Relaxed surfaces of HfTi7O16 (P-42m)

Miller indices refer to the conventional cell with roughly a = 5.4 Å, c = 9.7 Å. A slab's termination, or an adsorbate's site, needn't be the most stable one. Unless it was free, the lattice is the bulk crystal's, which may come from another functional.

A (111) slab (3 Hf, 48 O and 21 Ti atoms), relaxed in r2SCAN with the first 24 atoms held:
72
Lattice="7.6051 0 0 3.8025 10.4476 0 0 0 24.4982" pbc="T T F"
O 7.605 7.477 11.042
O 1.908 2.132 11.063
O 5.697 2.132 11.063
O 3.803 7.43 11.162
Ti 1.921 3.969 11.781
Ti 5.684 3.969 11.781
Ti 3.803 9.307 11.847
Ti 7.605 9.321 11.81
O 7.605 4.335 11.924
O 3.803 4.367 11.937
O 5.704 9.678 11.971
O 9.506 9.678 11.971
O 3.803 0.706 12.54
O 5.639 5.829 12.508
O 9.571 5.829 12.508
O 7.605 0.701 12.553
Ti 1.901 1.072 12.69
Ti 5.704 1.072 12.69
Ti 3.803 6.296 12.69
Hf 7.605 6.296 12.69
O 1.901 2.914 13.41
O 5.704 2.914 13.41
O 3.803 8.225 13.444
O 7.605 8.256 13.457
O 3.803 9.044 7.522
O 1.889 3.633 7.557
O 5.716 3.633 7.557
O 7.605 8.924 7.596
O 1.909 0.651 8.219
O 5.696 0.651 8.219
O 3.803 5.777 8.164
O 7.605 5.804 8.162
Ti 5.725 5.255 8.343
Ti 9.485 5.255 8.343
Ti 3.803 0.109 8.389
Ti 7.605 0.147 8.388
O 5.769 7.235 8.946
O 9.441 7.235 8.946
O 3.803 2.095 8.972
O 7.605 2.112 8.977
Ti 1.905 2.463 9.019
Ti 5.7 2.463 9.019
Hf 3.803 7.704 9.048
Ti 7.605 7.702 9.018
O 1.901 4.371 9.893
O 5.704 4.371 9.893
O 3.803 9.677 9.943
O 7.605 9.669 9.923
O 1.918 0.716 14.585
O 5.687 0.716 14.585
O 3.803 6.017 14.592
O 7.605 5.965 14.685
Ti 1.872 2.61 15.449
Ti 5.733 2.61 15.449
O 3.803 3.022 15.498
O 7.605 3.018 15.458
Ti 3.803 7.933 15.48
Ti 7.605 7.901 15.506
O 5.723 8.301 15.544
O 9.487 8.301 15.544
Ti 5.709 10.258 16.117
Ti 9.501 10.258 16.117
Hf 3.803 5.024 16.232
Ti 7.605 5.049 16.218
O 7.605 9.733 16.332
O 3.803 9.766 16.271
O 1.835 4.428 16.408
O 5.77 4.428 16.408
O 1.887 1.448 16.908
O 5.718 1.448 16.908
O 7.605 6.683 16.977
O 3.803 6.86 16.959

A (105) slab (6 Hf, 96 O and 42 Ti atoms), relaxed in r2SCAN with the first 50 atoms held:
144
Lattice="5.3776 0 0 0 28.5946 0 0 0 25.3317" pbc="T T F"
O 0 4.028 10.512
O 2.689 4.294 11.248
O 1.349 11.427 11.19
Ti 1.358 17.164 11.212
O 2.689 18.56 11.16
O 1.39 22.93 11.249
Ti 1.358 2.884 11.343
Ti 2.689 10.024 11.277
O 2.689 15.753 11.307
Ti 2.689 24.321 11.277
O 1.39 25.713 11.306
O 2.689 1.488 11.395
O 1.349 8.621 11.365
O 0 16.02 12.043
O 4.028 8.89 12.108
Ti 4.019 14.609 12.136
Ti 4.019 0.382 12.249
O 0 1.766 12.163
Ti 0 7.496 12.192
O 0 13.225 12.222
O 3.988 20.316 12.195
Hf 0 21.793 12.192
O 3.988 23.27 12.19
O 4.028 6.102 12.277
O 0 27.566 12.342
O 1.349 6.371 13.02
Ti 1.358 12.107 13.042
O 2.689 13.503 12.99
Ti 2.689 4.967 13.107
O 2.689 10.697 13.137
O 1.39 17.873 13.079
Ti 2.689 19.265 13.107
O 1.39 20.656 13.136
O 2.689 27.832 13.078
O 1.349 3.564 13.195
O 2.689 25.026 13.225
Ti 1.358 26.422 13.173
O 4.028 3.833 13.938
O 0 10.963 13.873
Ti 0 2.439 14.022
Ti 4.019 9.552 13.966
O 3.988 15.259 14.025
Hf 0 16.736 14.022
O 3.988 18.214 14.02
O 0 25.304 13.993
O 4.028 1.045 14.107
O 0 8.169 14.052
Ti 4.019 23.92 14.079
O 0 22.509 14.172
O 2.689 8.447 14.82
O 2.306 0.172 7.53
O 2.933 25.788 7.527
O 1.326 4.455 7.562
O 2.376 14.457 7.611
O 1.088 18.674 7.611
O 1.668 21.618 7.56
O 1.707 7.408 7.657
O 2.907 11.517 7.677
Ti 1.766 27.116 7.937
Ti 2.257 19.976 8.02
Ti 2.399 5.79 8.051
Ti 1.747 12.828 8.066
O 0.066 26.379 8.346
O 3.99 2.023 8.426
O 3.936 19.209 8.415
O 4.083 5.044 8.469
O 0.057 12.083 8.457
O 4.049 16.391 8.537
O 5.356 23.552 8.477
Hf 5.367 3.401 8.617
O 5.361 9.256 8.612
Ti 4.068 24.84 8.627
Ti 4.109 10.574 8.743
Ti 5.295 17.716 8.688
Ti 1.217 22.437 9.197
Ti 2.819 0.934 9.254
Ti 1.227 8.137 9.327
Ti 2.813 15.273 9.257
O 2.696 23.686 9.339
O 1.374 2.177 9.445
O 2.715 9.398 9.425
O 1.329 16.54 9.357
O 2.305 20.641 9.725
O 1.849 27.713 9.669
O 2.39 6.36 9.792
O 1.681 13.512 9.767
O 5.135 21.271 10.126
O 4.218 14.114 10.196
O 5.212 6.966 10.262
Ti 3.937 19.816 10.318
O 4.24 28.565 10.264
Ti 4.001 5.522 10.446
Ti 0.062 12.69 10.374
O 5.339 18.383 10.398
O 4.042 25.477 10.377
Hf 0.077 26.985 10.372
O 4.076 11.24 10.457
O 1.369 1.199 14.842
Ti 1.32 6.945 14.87
Ti 2.782 14.066 14.909
O 1.41 15.491 14.931
O 2.652 22.668 14.901
Ti 2.757 28.366 14.919
O 2.53 5.501 15.041
O 1.634 12.589 15.011
Ti 1.295 21.206 14.995
O 1.556 26.914 15.11
O 2.464 19.761 15.164
O 5.11 6.107 15.549
O 4.387 27.561 15.533
O 4.427 13.324 15.593
O 5.025 20.403 15.579
O 0.005 3.045 15.885
O 4.044 10.179 15.858
O 3.974 24.556 15.925
Ti 3.887 4.299 15.996
Hf 0.164 11.502 16.034
O 0.021 17.393 16.006
Ti 0.12 25.787 16.034
Ti 3.888 18.645 16.106
Ti 1.393 1.853 16.56
Ti 2.687 9.045 16.621
Ti 2.603 23.349 16.607
O 2.637 3.172 16.672
Ti 1.419 16.168 16.67
O 2.726 0.356 16.846
O 1.465 7.486 16.815
O 2.685 17.468 16.818
O 1.326 24.64 16.762
O 1.479 10.316 16.941
O 2.701 14.628 16.878
O 1.285 21.815 16.899
Ti 4.418 28.214 17.243
Ti 4.407 13.971 17.336
Ti 4.957 21.097 17.272
Hf 5.078 6.752 17.389
O 0.196 0.931 17.647
O 4.282 4.999 17.674
O 0.206 15.279 17.746
O 4.297 19.479 17.738
O 3.815 22.422 17.669
O 5.05 26.586 17.688
O 3.866 8.199 17.768
O 4.992 12.375 17.823

A (212) slab (5 Hf, 80 O and 35 Ti atoms), relaxed in r2SCAN with the first 51 atoms held:
120
Lattice="11.118 0 0 -2.601 11.74 0 0 0 27.0694" pbc="T T F"
O 8.444 6.797 11.308
O 4.806 5.438 11.441
O -0.637 5.403 11.464
Ti 1.786 8.382 11.61
Ti 7.445 8.417 11.69
O -1.25 11.43 11.822
O 4.425 11.47 11.812
O 2.088 4.157 11.982
O 7.758 4.182 12.039
Ti -0.944 7.181 12.184
Ti 4.615 7.181 12.184
O 1.473 10.179 12.329
O 7.143 10.204 12.386
O 3.549 8.729 12.483
O -1.942 8.805 12.554
Ti 3.073 0.084 12.7
Ti 8.759 0.1 12.735
O 0.055 3.084 12.896
O 5.682 3.085 12.999
O 0.787 7.564 13.06
O 6.428 7.582 13.102
Ti -2.244 10.587 13.262
Hf 3.315 10.587 13.262
O 2.803 1.853 13.422
O 8.444 1.871 13.464
O 4.806 0.511 13.597
O 10.481 0.477 13.62
Ti 1.786 3.455 13.766
Ti 7.445 3.491 13.846
O -1.25 6.504 13.978
O 4.425 6.544 13.968
O -0.513 10.971 14.138
O 5.157 10.996 14.195
Ti 4.615 2.254 14.34
Ti 10.174 2.254 14.34
O 1.473 5.253 14.485
O 7.143 5.277 14.542
O 3.549 3.803 14.639
O 9.176 3.878 14.71
Ti 0.472 6.898 14.856
Ti 6.158 6.913 14.891
O 8.572 9.898 15.052
O 0.787 2.638 15.216
O 3.081 9.899 15.155
O 6.428 2.656 15.257
Hf 3.315 5.661 15.418
Ti 8.874 5.661 15.418
O 0.202 8.666 15.578
O 5.843 8.684 15.62
O 2.204 7.325 15.753
O 7.88 7.29 15.776
O 1.41 9.545 7.619
O 7.184 9.537 7.561
O 4.122 8.55 7.946
O -1.286 8.507 8.103
Ti 2.96 9.88 8.483
Ti 8.638 9.879 8.549
O 2.745 1.301 8.643
O 8.354 1.327 8.682
O 5.48 0.114 8.896
Hf 5.82 8.881 8.89
O 11.071 0.127 8.954
Ti 0.235 8.986 8.959
O -0.6 10.486 9.411
O 4.917 10.485 9.367
Ti 4.297 1.522 9.536
Ti 9.897 1.565 9.583
O 1.434 4.701 9.701
O 7.165 4.787 9.688
Ti 7.23 0.506 9.94
Ti 1.632 0.555 9.942
O 4.122 3.479 9.95
O 2.175 9.204 9.948
O 9.764 3.494 10.003
O 7.779 9.194 9.977
O 6.144 1.964 10.359
O 0.635 2.057 10.396
Ti 2.962 4.941 10.629
Ti 8.636 4.955 10.675
O 0.101 7.979 10.69
O 5.718 7.951 10.746
O 3.446 0.815 10.945
O 9.071 0.83 10.975
Hf 5.926 3.847 11.016
Ti 0.346 3.866 10.986
O 2.837 6.799 11.166
Ti -0.781 10.17 16.028
O 4.367 1.528 16.11
O 9.863 1.47 16.087
Ti 4.831 10.194 16.109
O -0.546 6.085 16.365
O 5.109 6.094 16.433
Ti 7.702 9.136 16.405
Ti 2.156 9.108 16.465
O 1.57 0.285 16.642
O 7.185 0.255 16.685
Ti 0.521 1.786 17.093
Ti 6.186 1.797 17.123
O 8.483 4.887 17.088
O 0.945 10.468 17.126
O 6.548 10.548 17.11
O 2.982 4.776 17.173
O -1.882 9.367 17.329
O 3.685 9.316 17.387
Ti 9.009 0.755 17.483
Hf 3.438 0.736 17.594
O 0.147 3.577 17.606
O 5.782 3.589 17.698
O 7.884 2.225 18.095
Ti -0.628 5.079 18.092
O 2.174 2.222 18.242
Ti 4.961 5.084 18.161
O 5.183 1.028 18.447
O 10.558 0.988 18.385
Ti 7.715 4.2 18.533
Ti 2.159 4.181 18.625
O 0.891 5.508 19.001
O 6.483 5.527 19.039
O 9.254 4.548 19.411
O 3.693 4.563 19.491

A (101) slab (3 Hf, 48 O and 21 Ti atoms), relaxed in r2SCAN with the first 32 atoms held:
72
Lattice="5.3776 0 0 0 11.118 0 0 0 28.7865" pbc="T T F"
O 0 2.088 11.811
O 3.988 4.806 11.829
O 4.028 10.481 11.836
O 0 7.758 11.873
O 1.349 0.055 12.219
O 2.689 2.803 12.207
O 1.39 5.682 12.314
O 2.689 8.444 12.252
Ti 1.358 1.786 13.165
Ti 2.689 4.615 13.208
Ti 2.689 10.174 13.208
Ti 1.358 7.445 13.252
O 1.39 3.549 14.103
O 2.689 0.787 14.165
O 2.689 6.428 14.21
O 1.349 9.176 14.198
O 0 1.473 14.544
O 3.988 4.425 14.587
O 0 7.143 14.605
O 4.028 9.868 14.581
Ti 4.019 0.472 15.543
Hf 0 3.315 15.562
Ti 4.019 6.158 15.581
Ti 0 8.874 15.562
O 3.988 2.204 16.536
O 4.028 7.88 16.543
O 0 10.605 16.518
O 0 5.157 16.58
O 2.689 0.202 16.913
O 1.349 8.572 16.925
O 1.39 3.081 17.02
O 2.689 5.843 16.959
O 2.633 5.624 7.539
O 2.601 0.067 7.61
O 1.489 2.842 7.554
O 1.516 8.431 7.579
Ti 1.587 4.365 8.524
Ti 2.546 7.157 8.485
Ti 2.48 1.596 8.56
Ti 1.554 9.952 8.58
O 2.767 3.54 9.548
O 1.388 6.296 9.513
O 1.264 0.788 9.563
O 4.053 7.113 9.748
O 2.691 9.181 9.661
O 4.01 1.405 9.835
O 0.025 4.134 9.775
O 5.349 9.799 9.818
Hf 5.331 5.925 10.849
Ti 5.314 0.352 10.854
Ti 4.083 3.075 10.853
Ti 4.087 8.756 10.878
Ti 2.668 2.014 17.935
Ti 1.419 4.827 17.949
Ti 2.62 7.572 17.905
Ti 1.43 10.324 17.867
O 1.433 0.9 18.943
O 2.678 9.262 18.919
O 2.692 3.731 18.972
O 1.377 6.516 18.966
O 4.022 1.672 19.183
O 0.076 4.423 19.235
O 4.007 7.182 19.161
O 0.057 9.943 19.185
Ti 4.22 3.618 20.246
Ti 5.18 6.341 20.194
Ti 4.233 9.059 20.17
Hf 5.243 0.747 20.304
O 4.094 5.169 21.168
O 5.293 7.863 21.16
O 4.05 10.516 21.21
O 5.175 2.444 21.306

A (104) slab (5 Hf, 80 O and 35 Ti atoms), relaxed in r2SCAN with the first 46 atoms held:
120
Lattice="5.3776 0 0 0 23.6091 0 0 0 25.9797" pbc="T T F"
O 1.39 2.951 10.941
Ti 2.689 1.561 11.021
Ti 0 13.366 11.021
O 1.39 0.171 11.1
O 4.028 11.982 11.213
O 0 7.651 11.436
O 2.689 19.417 11.35
Ti 1.358 18.029 11.51
Ti 4.019 6.278 11.628
O 2.689 16.63 11.714
O 0 4.878 11.83
O 1.349 12.308 11.933
O 3.988 0.584 12.012
Ti 2.689 10.916 12.129
Hf 0 22.72 12.129
O 3.988 21.248 12.246
O 1.349 9.523 12.325
O 0 16.953 12.428
O 2.689 5.201 12.544
Ti 4.019 15.554 12.63
Ti 1.358 3.803 12.748
O 0 14.181 12.822
O 2.689 2.415 12.908
O 4.028 9.849 13.045
Ti 0 8.466 13.237
Ti 2.689 20.271 13.237
O 1.39 21.66 13.158
O 1.39 18.881 13.316
O 4.028 7.083 13.429
O 2.689 14.517 13.567
O 0 2.751 13.652
Ti 1.358 13.129 13.726
Ti 4.019 1.378 13.845
O 2.689 11.731 13.931
O 0 23.588 14.047
O 1.349 7.409 14.149
O 3.988 19.294 14.229
Ti 2.689 6.016 14.345
Hf 0 17.821 14.345
O 1.349 4.624 14.541
O 3.988 16.348 14.462
O 0 12.054 14.644
O 2.689 0.302 14.76
Ti 4.019 10.654 14.846
O 0 9.281 15.039
Ti 1.358 22.512 14.965
O 1.732 22.197 7.53
O 4.315 10.524 7.574
O 3.805 7.312 7.747
O 1.097 19.273 7.794
O 4.883 3.287 7.976
Hf 5.036 8.771 8.011
O 2.321 15.184 8.111
Ti 2.285 20.577 8.107
O 5.312 0.43 8.331
Ti 4.156 1.761 8.505
O 2.631 12.315 8.488
O 1.411 8.085 8.623
Ti 1.509 13.66 8.633
O 3.946 19.838 8.569
O 1.484 5.216 8.825
O 4.1 17.028 8.934
O 2.514 0.952 9.047
Ti 2.633 6.573 8.975
Ti 5.32 18.376 8.954
O 5.263 12.75 9.127
Ti 1.256 23.077 9.135
Ti 3.947 11.298 9.238
Ti 2.841 15.983 9.742
O 1.363 17.305 9.712
Hf 0.106 4.134 9.772
O 4.027 5.538 9.822
O 5.084 9.61 9.785
O 2.324 21.389 9.761
O 5.159 22.01 10.129
O 4.198 2.441 10.212
O 2.528 10.228 10.246
O 1.529 14.329 10.299
Ti 3.951 20.578 10.435
Ti 1.315 8.812 10.548
O 5.339 19.178 10.613
O 2.638 7.379 10.702
O 4.14 14.85 10.761
O 4.076 4.887 15.25
O 2.543 21.007 15.226
O 1.403 16.647 15.341
Ti 0.037 3.455 15.426
Ti 2.765 15.237 15.419
O 2.511 9.736 15.61
O 1.608 13.772 15.643
O 4.179 2.067 15.724
O 5.166 21.582 15.671
O 1.646 2.659 16.12
O 2.685 6.765 16.135
Ti 1.227 8.082 16.106
O 4.395 14.519 16.161
Ti 3.855 19.905 16.241
O 0.003 18.601 16.271
Ti 2.732 1.011 16.721
Hf 0.117 12.759 16.714
O 4.204 11.178 16.794
O 1.422 23.168 16.846
Ti 4.103 5.696 16.91
O 5.303 7.062 16.889
Ti 1.392 17.467 17.02
O 2.65 18.786 17.036
O 0.051 4.229 17.311
Ti 2.568 10.344 17.328
O 2.697 15.949 17.348
Ti 5.154 22.269 17.324
O 4.036 0.015 17.512
O 1.516 11.712 17.641
Ti 1.724 3.51 17.763
O 1.752 8.806 17.774
Ti 4.383 15.306 17.856
O 4.335 20.751 17.853
O 2.904 4.823 18.052
O 0.198 16.621 18.165
O 2.313 1.908 18.341
O 4.939 13.728 18.45

A (110) slab (3 Hf, 48 O and 21 Ti atoms), relaxed in r2SCAN with the first 24 atoms held:
72
Lattice="7.6051 0 0 0 9.731 0 0 0 24.5708" pbc="T T F"
Hf 0 0 11.303
Ti 3.803 0 11.303
O 0 2.105 11.303
O 3.803 2.071 11.303
O 1.908 5.261 11.303
O 5.697 5.261 11.303
Ti 1.921 7.233 11.303
Ti 5.684 7.233 11.303
O 0 7.626 11.303
O 3.803 7.66 11.303
O 1.966 9.23 11.303
O 5.639 9.23 11.303
O 3.803 0.501 13.139
Ti 0 2.498 13.224
Ti 3.803 2.498 13.184
O 1.901 2.888 13.204
O 5.704 2.888 13.204
O 0 4.47 13.211
O 3.803 4.47 13.197
Ti 1.901 4.865 13.204
Ti 5.704 4.865 13.204
O 1.901 6.843 13.204
O 5.704 6.843 13.204
O 0 0.501 13.268
O 1.83 9.354 7.139
O 5.775 9.354 7.139
O 3.803 7.663 7.34
O 0 7.639 7.37
Ti 0 0.116 7.536
Hf 3.803 0.09 7.512
O 0 1.922 7.474
O 3.803 2.064 7.544
O 1.896 5.429 7.5
O 5.709 5.429 7.5
Ti 1.873 7.209 7.626
Ti 5.732 7.209 7.626
O 0 0.383 9.32
Ti 0 2.492 9.283
Ti 3.803 2.506 9.312
O 0 4.471 9.325
Ti 1.902 4.861 9.313
Ti 5.703 4.861 9.313
O 3.803 0.397 9.421
O 1.887 2.907 9.35
O 5.718 2.907 9.35
O 3.803 4.484 9.352
O 1.903 6.955 9.403
O 5.702 6.955 9.403
O 0 2.164 15.109
O 3.803 2.185 15.098
O 1.9 5.178 15.103
O 5.705 5.178 15.103
O 0 7.693 15.139
Ti 0 0.008 15.222
Hf 3.803 0.03 15.204
Ti 1.883 7.263 15.204
Ti 5.722 7.263 15.204
O 3.803 7.658 15.158
O 1.843 9.251 15.189
O 5.762 9.251 15.189
Ti 0 2.425 16.881
Ti 3.803 2.468 16.902
Ti 1.896 4.928 16.888
Ti 5.709 4.928 16.888
O 0 0.616 16.993
O 1.879 6.734 16.991
O 5.726 6.734 16.991
O 3.803 0.714 17.123
O 1.89 2.872 17.195
O 5.715 2.872 17.195
O 0 4.517 17.21
O 3.803 4.538 17.233
